Relaxed structures from a DFT study of AlH3Cl adsorbed on Al-terminated γ-TiAl(110)

They can include metastable forms and reference structures, such as a clean host or a free molecule. Learned potentials proposed many of the starting structures, and made any amorphous part.

A slab (Al49ClH3Ti36), relaxed in rev-vdW-DF2 with the first 48 atoms held:
89
Lattice="12.1905 0 0 -4.0635 11.2331 0 0 0 25" pbc="T T F"
Al 0 1.404 6
Al 4.064 1.404 6
Al 8.127 1.404 6
Al 0 4.212 6
Al 4.064 4.212 6
Al 8.127 4.212 6
Al 0 7.021 6
Al 4.064 7.021 6
Al 8.127 7.021 6
Al 0 9.829 6
Al 4.064 9.829 6
Al 8.127 9.829 6
Ti 2.032 0 7.404
Ti 6.095 0 7.404
Ti 10.159 0 7.404
Ti 2.032 2.808 7.404
Ti 6.095 2.808 7.404
Ti 10.159 2.808 7.404
Ti -2.032 5.617 7.404
Ti 2.032 5.617 7.404
Ti 6.095 5.617 7.404
Ti -2.032 8.425 7.404
Ti 2.032 8.425 7.404
Ti 6.095 8.425 7.404
Al 0 1.404 8.808
Al 4.064 1.404 8.808
Al 8.127 1.404 8.808
Al 0 4.212 8.808
Al 4.064 4.212 8.808
Al 8.127 4.212 8.808
Al 0 7.021 8.808
Al 4.064 7.021 8.808
Al 8.127 7.021 8.808
Al 0 9.829 8.808
Al 4.064 9.829 8.808
Al 8.127 9.829 8.808
Ti 2.032 0 10.212
Ti 6.095 0 10.212
Ti 10.159 0 10.212
Ti 2.032 2.808 10.212
Ti 6.095 2.808 10.212
Ti 10.159 2.808 10.212
Ti -2.032 5.617 10.212
Ti 2.032 5.617 10.212
Ti 6.095 5.617 10.212
Ti -2.032 8.425 10.212
Ti 2.032 8.425 10.212
Ti 6.095 8.425 10.212
Al 0.001 1.424 11.633
Al 4.07 1.408 11.633
Al 8.121 1.38 11.625
Al 0.01 4.222 11.644
Al 4.063 4.238 11.65
Al 8.124 4.19 11.605
Al 8.137 7.022 11.6
Al 0.007 9.82 11.64
Al 8.13 9.856 11.609
Al -0.006 7.018 11.669
Al 4.054 7.02 11.668
Al 4.056 9.797 11.652
Ti 2.017 0.048 13.035
Ti 2.062 2.838 13.035
Ti 6.115 2.793 13.022
Ti 10.108 2.781 13.036
Ti 6.19 5.615 13.018
Ti 10.101 5.571 13.011
Ti 6.2 8.433 13.026
Ti -2.081 8.471 13.007
Ti 2.039 11.199 13.026
Ti 6.101 11.229 13.032
Ti 1.984 5.642 13.255
Ti 1.968 8.391 13.253
Al -0.108 4.186 14.337
Al 4.157 4.221 14.348
Al 4.138 9.805 14.346
Al -0.108 9.859 14.342
Al -0.001 1.436 14.351
Al 4.084 1.415 14.358
Al 8.113 1.357 14.364
Al 8.122 4.18 14.36
Al 4.276 7.02 14.355
Al 8.164 7.023 14.366
Al 8.14 9.872 14.357
Al -0.471 7.02 14.538
H 1.458 5.236 15.002
H 1.46 8.801 15.004
Al 1.881 7.017 15.607
H 0.17 7.015 16.131
Cl 2.817 7.019 17.534

A slab (Al49ClH3Ti36), relaxed in rev-vdW-DF2 with the first 48 atoms held:
89
Lattice="12.1905 0 0 -4.0635 11.2331 0 0 0 25" pbc="T T F"
Al 0 1.404 6
Al 4.064 1.404 6
Al 8.127 1.404 6
Al 0 4.212 6
Al 4.064 4.212 6
Al 8.127 4.212 6
Al 0 7.021 6
Al 4.064 7.021 6
Al 8.127 7.021 6
Al 0 9.829 6
Al 4.064 9.829 6
Al 8.127 9.829 6
Ti 2.032 0 7.404
Ti 6.095 0 7.404
Ti 10.159 0 7.404
Ti 2.032 2.808 7.404
Ti 6.095 2.808 7.404
Ti 10.159 2.808 7.404
Ti -2.032 5.617 7.404
Ti 2.032 5.617 7.404
Ti 6.095 5.617 7.404
Ti -2.032 8.425 7.404
Ti 2.032 8.425 7.404
Ti 6.095 8.425 7.404
Al 0 1.404 8.808
Al 4.064 1.404 8.808
Al 8.127 1.404 8.808
Al 0 4.212 8.808
Al 4.064 4.212 8.808
Al 8.127 4.212 8.808
Al 0 7.021 8.808
Al 4.064 7.021 8.808
Al 8.127 7.021 8.808
Al 0 9.829 8.808
Al 4.064 9.829 8.808
Al 8.127 9.829 8.808
Ti 2.032 0 10.212
Ti 6.095 0 10.212
Ti 10.159 0 10.212
Ti 2.032 2.808 10.212
Ti 6.095 2.808 10.212
Ti 10.159 2.808 10.212
Ti -2.032 5.617 10.212
Ti 2.032 5.617 10.212
Ti 6.095 5.617 10.212
Ti -2.032 8.425 10.212
Ti 2.032 8.425 10.212
Ti 6.095 8.425 10.212
Al 4.065 1.398 11.621
Al 8.118 1.4 11.636
Al 4.073 4.214 11.625
Al 8.12 4.212 11.628
Al -0.004 6.989 11.65
Al 4.065 7.028 11.624
Al 8.132 7.037 11.624
Al -0.009 9.808 11.625
Al 4.062 9.83 11.63
Al 8.134 9.857 11.644
Al 0.003 1.421 11.67
Al 0.002 4.204 11.674
Ti 6.079 2.792 12.992
Ti 6.102 5.645 12.959
Ti -2.038 8.414 13.045
Ti 2.021 8.392 13.035
Ti 6.112 8.466 13.023
Ti 2.007 11.201 12.988
Ti 2.086 0.021 13.078
Ti 10.118 0.038 13.096
Ti 2.13 2.816 13.113
Ti 10.074 2.815 13.121
Ti 2.109 5.586 13.106
Ti 10.089 5.591 13.093
Al 0.009 9.788 14.349
Al 0.017 1.431 14.383
Al 0.004 4.199 14.38
Al -0.005 6.979 14.358
Al 4.107 7.043 14.352
Al 8.091 7.049 14.355
Al 4.036 9.822 14.353
Al 8.135 9.864 14.36
Al 4.091 1.363 14.509
Al 8.079 1.383 14.541
Al 4.164 4.243 14.543
Al 8.07 4.256 14.508
Al 6.168 2.87 15.78
H 4.924 4.105 16.14
H 7.489 1.689 16.157
H 7.381 4.05 16.19
Cl 4.699 1.397 16.861

A slab (Al49ClH3Ti36), relaxed in rev-vdW-DF2 with the first 48 atoms held:
89
Lattice="12.1905 0 0 -4.0635 11.2331 0 0 0 25" pbc="T T F"
Al 0 1.404 6
Al 4.064 1.404 6
Al 8.127 1.404 6
Al 0 4.212 6
Al 4.064 4.212 6
Al 8.127 4.212 6
Al 0 7.021 6
Al 4.064 7.021 6
Al 8.127 7.021 6
Al 0 9.829 6
Al 4.064 9.829 6
Al 8.127 9.829 6
Ti 2.032 0 7.404
Ti 6.095 0 7.404
Ti 10.159 0 7.404
Ti 2.032 2.808 7.404
Ti 6.095 2.808 7.404
Ti 10.159 2.808 7.404
Ti -2.032 5.617 7.404
Ti 2.032 5.617 7.404
Ti 6.095 5.617 7.404
Ti -2.032 8.425 7.404
Ti 2.032 8.425 7.404
Ti 6.095 8.425 7.404
Al 0 1.404 8.808
Al 4.064 1.404 8.808
Al 8.127 1.404 8.808
Al 0 4.212 8.808
Al 4.064 4.212 8.808
Al 8.127 4.212 8.808
Al 0 7.021 8.808
Al 4.064 7.021 8.808
Al 8.127 7.021 8.808
Al 0 9.829 8.808
Al 4.064 9.829 8.808
Al 8.127 9.829 8.808
Ti 2.032 0 10.212
Ti 6.095 0 10.212
Ti 10.159 0 10.212
Ti 2.032 2.808 10.212
Ti 6.095 2.808 10.212
Ti 10.159 2.808 10.212
Ti -2.032 5.617 10.212
Ti 2.032 5.617 10.212
Ti 6.095 5.617 10.212
Ti -2.032 8.425 10.212
Ti 2.032 8.425 10.212
Ti 6.095 8.425 10.212
Al 0.005 1.417 11.638
Al 4.056 1.377 11.63
Al 8.128 1.417 11.631
Al 4.067 4.184 11.605
Al 8.12 4.216 11.644
Al 4.08 7.02 11.597
Al 8.113 7.008 11.637
Al 8.116 9.838 11.63
Al 4.085 9.86 11.604
Al -0.004 4.241 11.653
Al 0.02 7.018 11.697
Al -0.011 9.797 11.654
Ti 10.161 0.039 13.035
Ti 2.066 2.784 13.048
Ti 6.056 2.775 13.026
Ti 10.155 2.838 13.04
Ti 2.146 5.597 13.029
Ti 6.035 5.589 13.009
Ti 6.063 8.448 13.01
Ti 2.17 8.464 13.008
Ti 2.049 11.221 13.041
Ti -2.137 8.403 13.105
Ti -2.048 11.203 13.06
Ti 10.086 5.622 13.232
H -0.986 7.046 13.622
Al 0.091 4.258 14.333
Al 0.015 9.754 14.333
Al 4.066 1.347 14.368
Al -0.01 1.429 14.365
Al 8.124 1.424 14.356
Al 4.083 4.177 14.362
Al 8.01 4.18 14.352
Al 4.088 7.028 14.372
Al 7.899 7.02 14.37
Al 8.057 9.841 14.366
Al 4.105 9.867 14.362
Al 0.731 7.066 14.71
H -1.48 5.336 14.975
Al -1.878 7.156 15.558
H -0.205 6.968 16.123
Cl 9.407 7.152 17.509

A slab (Al49ClH3Ti36), relaxed in rev-vdW-DF2 with the first 48 atoms held:
89
Lattice="12.1905 0 0 -4.0635 11.2331 0 0 0 25" pbc="T T F"
Al 0 1.404 6
Al 4.064 1.404 6
Al 8.127 1.404 6
Al 0 4.212 6
Al 4.064 4.212 6
Al 8.127 4.212 6
Al 0 7.021 6
Al 4.064 7.021 6
Al 8.127 7.021 6
Al 0 9.829 6
Al 4.064 9.829 6
Al 8.127 9.829 6
Ti 2.032 0 7.404
Ti 6.095 0 7.404
Ti 10.159 0 7.404
Ti 2.032 2.808 7.404
Ti 6.095 2.808 7.404
Ti 10.159 2.808 7.404
Ti -2.032 5.617 7.404
Ti 2.032 5.617 7.404
Ti 6.095 5.617 7.404
Ti -2.032 8.425 7.404
Ti 2.032 8.425 7.404
Ti 6.095 8.425 7.404
Al 0 1.404 8.808
Al 4.064 1.404 8.808
Al 8.127 1.404 8.808
Al 0 4.212 8.808
Al 4.064 4.212 8.808
Al 8.127 4.212 8.808
Al 0 7.021 8.808
Al 4.064 7.021 8.808
Al 8.127 7.021 8.808
Al 0 9.829 8.808
Al 4.064 9.829 8.808
Al 8.127 9.829 8.808
Ti 2.032 0 10.212
Ti 6.095 0 10.212
Ti 10.159 0 10.212
Ti 2.032 2.808 10.212
Ti 6.095 2.808 10.212
Ti 10.159 2.808 10.212
Ti -2.032 5.617 10.212
Ti 2.032 5.617 10.212
Ti 6.095 5.617 10.212
Ti -2.032 8.425 10.212
Ti 2.032 8.425 10.212
Ti 6.095 8.425 10.212
Al 0.001 1.412 11.63
Al 4.062 1.39 11.637
Al 8.13 1.405 11.629
Al 0.003 4.227 11.638
Al 4.063 4.206 11.631
Al 8.127 4.211 11.626
Al 4.06 7.025 11.645
Al 8.121 7.016 11.625
Al 4.06 9.822 11.644
Al 8.122 9.835 11.626
Al 0.013 7.036 11.652
Al 0.01 9.814 11.651
Ti 10.168 0.014 13.039
Ti 2.022 2.812 13.042
Ti 6.099 2.793 13.028
Ti 10.162 2.821 13.033
Ti 2.049 5.617 13.043
Ti 6.101 5.603 13.036
Ti 6.117 8.425 13.028
Ti 2.043 11.229 13.039
Ti 10.13 5.625 13.054
Ti -2.093 8.427 13.057
Ti -2.061 11.229 13.055
Ti 2.087 8.424 13.233
Al 8.136 1.425 14.348
Al 4.07 4.186 14.35
Al -0.066 6.979 14.347
Al -0.068 9.875 14.349
Al -0.013 1.417 14.361
Al 4.071 1.403 14.359
Al 0.007 4.215 14.361
Al 8.115 4.205 14.356
Al 8.088 7.013 14.374
Al 8.089 9.836 14.375
Al 4.191 6.934 14.482
Al 4.187 9.913 14.479
H 1.161 8.429 14.836
Al 2.714 8.422 15.977
H 3.903 7.188 16.233
H 3.897 9.664 16.23
Cl 1.324 8.417 17.601

A slab (Al49ClH3Ti36), relaxed in rev-vdW-DF2 with the first 48 atoms held:
89
Lattice="12.1905 0 0 -4.0635 11.2331 0 0 0 25" pbc="T T F"
Al 0 1.404 6
Al 4.064 1.404 6
Al 8.127 1.404 6
Al 0 4.212 6
Al 4.064 4.212 6
Al 8.127 4.212 6
Al 0 7.021 6
Al 4.064 7.021 6
Al 8.127 7.021 6
Al 0 9.829 6
Al 4.064 9.829 6
Al 8.127 9.829 6
Ti 2.032 0 7.404
Ti 6.095 0 7.404
Ti 10.159 0 7.404
Ti 2.032 2.808 7.404
Ti 6.095 2.808 7.404
Ti 10.159 2.808 7.404
Ti -2.032 5.617 7.404
Ti 2.032 5.617 7.404
Ti 6.095 5.617 7.404
Ti -2.032 8.425 7.404
Ti 2.032 8.425 7.404
Ti 6.095 8.425 7.404
Al 0 1.404 8.808
Al 4.064 1.404 8.808
Al 8.127 1.404 8.808
Al 0 4.212 8.808
Al 4.064 4.212 8.808
Al 8.127 4.212 8.808
Al 0 7.021 8.808
Al 4.064 7.021 8.808
Al 8.127 7.021 8.808
Al 0 9.829 8.808
Al 4.064 9.829 8.808
Al 8.127 9.829 8.808
Ti 2.032 0 10.212
Ti 6.095 0 10.212
Ti 10.159 0 10.212
Ti 2.032 2.808 10.212
Ti 6.095 2.808 10.212
Ti 10.159 2.808 10.212
Ti -2.032 5.617 10.212
Ti 2.032 5.617 10.212
Ti 6.095 5.617 10.212
Ti -2.032 8.425 10.212
Ti 2.032 8.425 10.212
Ti 6.095 8.425 10.212
Al -0.004 1.385 11.641
Al 4.065 1.405 11.632
Al 8.128 1.406 11.63
Al -0.005 4.204 11.633
Al 4.062 4.208 11.634
Al 8.133 4.225 11.634
Al 0.003 7.015 11.624
Al 4.06 7.013 11.624
Al 0.006 9.837 11.631
Al 4.061 9.835 11.626
Al 8.129 7.04 11.652
Al 8.126 9.814 11.664
Ti 2.009 2.786 13.049
Ti 6.112 2.829 13.017
Ti 10.164 2.799 13.046
Ti 2.024 5.595 13.028
Ti 6.1 5.631 13.049
Ti 2.036 8.419 12.976
Ti 6.101 0.017 13.066
Ti -2.029 5.632 13.05
Ti -1.936 8.436 13.103
Ti 5.996 8.434 13.101
Ti -2.002 11.207 13.075
Ti 6.058 11.205 13.074
H 2.064 9.815 14.239
Al 4.047 1.422 14.339
Al 8.151 1.421 14.345
Al -0.008 1.369 14.361
Al -0.002 4.2 14.358
Al 4.061 4.198 14.35
Al 8.13 4.225 14.363
Al 0.043 7.002 14.366
Al 4.019 6.995 14.367
Al 8.129 7.051 14.357
Al 8.123 9.808 14.365
Al -0.098 9.824 14.608
Al 4.161 9.818 14.615
Al 2.031 11.121 15.819
H 0.737 9.941 16.157
H 3.332 9.951 16.167
Cl 6.08 1.183 17.527
